Relaxed crystal structures

Sc2S3 (R-3), relaxed in r2SCAN:
{"group": "R-3", "cell": {"a": 6.427, "c": 18.234}, "sites": [["Sc", "3a", 0, 0, 0], ["Sc", "3b", 0, 0, 0.5], ["Sc", "6c", 0, 0, 0.1819], ["S", "18f", 0.0123, 0.32, 0.0884]]}

Li7PS2 (R-3), relaxed in r2SCAN:
{"group": "R-3", "cell": {"a": 7.024, "c": 15.408}, "sites": [["P", "3a", 0, 0, 0], ["Li", "3b", 0, 0, 0.5], ["S", "6c", 0, 0, 0.3543], ["Li", "18f", 0.3405, 0.0241, 0.0422]]}

Li3S2 (R-3), relaxed in r2SCAN:
{"group": "R-3", "cell": {"a": 6.715, "c": 12.975}, "sites": [["S", "3a", 0, 0, 0], ["S", "3b", 0, 0, 0.5], ["S", "6c", 0, 0, 0.1956], ["Li", "18f", 0.0183, 0.3278, 0.0978]]}

Li6SeS3 (R-3), relaxed in r2SCAN:
{"group": "R-3", "cell": {"a": 6.76, "c": 13.754}, "sites": [["Se", "3a", 0, 0, 0], ["S", "3b", 0, 0, 0.5], ["S", "6c", 0, 0, 0.1901], ["Li", "18f", 0.016, 0.333, 0.1029]]}

MgSc2TiS6 (R-3), relaxed in r2SCAN:
{"group": "R-3", "cell": {"a": 6.261, "c": 18.158}, "sites": [["Mg", "3a", 0, 0, 0], ["Ti", "3b", 0, 0, 0.5], ["Sc", "6c", 0, 0, 0.1797], ["S", "18f", 0.0258, 0.3367, 0.0889]]}

In2S3 (R-3), relaxed in r2SCAN:
{"group": "R-3", "cell": {"a": 6.558, "c": 18.599}, "sites": [["In", "3a", 0, 0, 0], ["In", "3b", 0, 0, 0.5], ["In", "6c", 0, 0, 0.1848], ["S", "18f", 0.0144, 0.3194, 0.0891]]}
